Relaxed structures: R3m MoS2(0001) on R-3c Ga2O3(0001)

7 cells of MoS2(0001) on 3 of Ga2O3(0001), with [5-4-10] along [10-10]; the film is strained by +2.7% and +2.7% in the plane and −1.1% along its normal. The learned potential PET-MAD placed the film on the substrate, for up to three pairs of terminations. DFT then relaxed up to 6 Å on each side of the interface, with the rest of the substrate held and the rest of the film rigid, and the same atoms of each slab alone.

The strained slab of R3m MoS2(0001) alone (28 Mo and 56 S atoms), relaxed in r2SCAN+rVV10:
84
Lattice="0 8.6351 0 -7.4782 -4.3175 0 0 0 34.56" pbc="T T F"
S -5.142 -0.685 6.591
S -1.937 -0.069 6.591
S -7.279 1.782 6.591
S -4.074 2.399 6.591
S -0.869 3.015 6.591
S -6.211 4.866 6.591
S -3.006 5.482 6.591
Mo -6.566 -1.918 8.118
Mo -3.361 -1.302 8.118
Mo -5.498 1.166 8.118
Mo -2.293 1.782 8.118
Mo -4.43 4.249 8.118
Mo -1.225 4.866 8.118
Mo -0.156 7.95 8.118
S -5.142 -0.685 9.645
S -1.937 -0.068 9.645
S -7.279 1.782 9.645
S -4.074 2.399 9.645
S -0.869 3.015 9.645
S -6.211 4.866 9.645
S -3.006 5.483 9.645
S -4.788 -2.535 12.684
S -6.925 -0.068 12.684
S -3.72 0.549 12.684
S -0.515 1.166 12.684
S -5.857 3.016 12.684
S -2.652 3.633 12.684
S -1.583 6.717 12.684
Mo -5.143 -0.684 14.216
Mo -1.938 -0.067 14.216
Mo -7.28 1.783 14.216
Mo -4.075 2.4 14.216
Mo -0.87 3.017 14.216
Mo -6.212 4.867 14.216
Mo -3.007 5.484 14.216
S -4.787 -2.535 15.748
S -6.924 -0.068 15.748
S -3.719 0.549 15.748
S -0.514 1.166 15.748
S -5.855 3.016 15.748
S -2.65 3.633 15.748
S -1.582 6.717 15.748
S -6.569 -1.918 18.817
S -3.364 -1.301 18.817
S -5.5 1.166 18.817
S -2.296 1.783 18.817
S -4.432 4.25 18.817
S -1.227 4.867 18.817
S -0.159 7.951 18.817
Mo -4.787 -2.535 20.349
Mo -6.924 -0.068 20.349
Mo -3.719 0.549 20.349
Mo -0.514 1.166 20.349
Mo -5.856 3.017 20.349
Mo -2.651 3.633 20.349
Mo -1.582 6.717 20.349
S -6.568 -1.918 21.881
S -3.363 -1.301 21.881
S -5.499 1.166 21.881
S -2.294 1.783 21.881
S -4.431 4.25 21.881
S -1.226 4.867 21.881
S -0.158 7.951 21.881
S -5.145 -0.678 24.904
S -1.94 -0.061 24.904
S -7.282 1.79 24.904
S -4.077 2.406 24.904
S -0.872 3.023 24.904
S -6.213 4.874 24.904
S -3.009 5.49 24.904
Mo -6.568 -1.913 26.436
Mo -3.363 -1.296 26.436
Mo -5.5 1.171 26.436
Mo -2.295 1.788 26.436
Mo -4.432 4.255 26.436
Mo -1.227 4.872 26.436
Mo -0.158 7.956 26.436
S -5.144 -0.679 27.967
S -1.939 -0.062 27.967
S -7.281 1.789 27.967
S -4.076 2.405 27.967
S -0.871 3.022 27.967
S -6.212 4.873 27.967
S -3.007 5.489 27.967
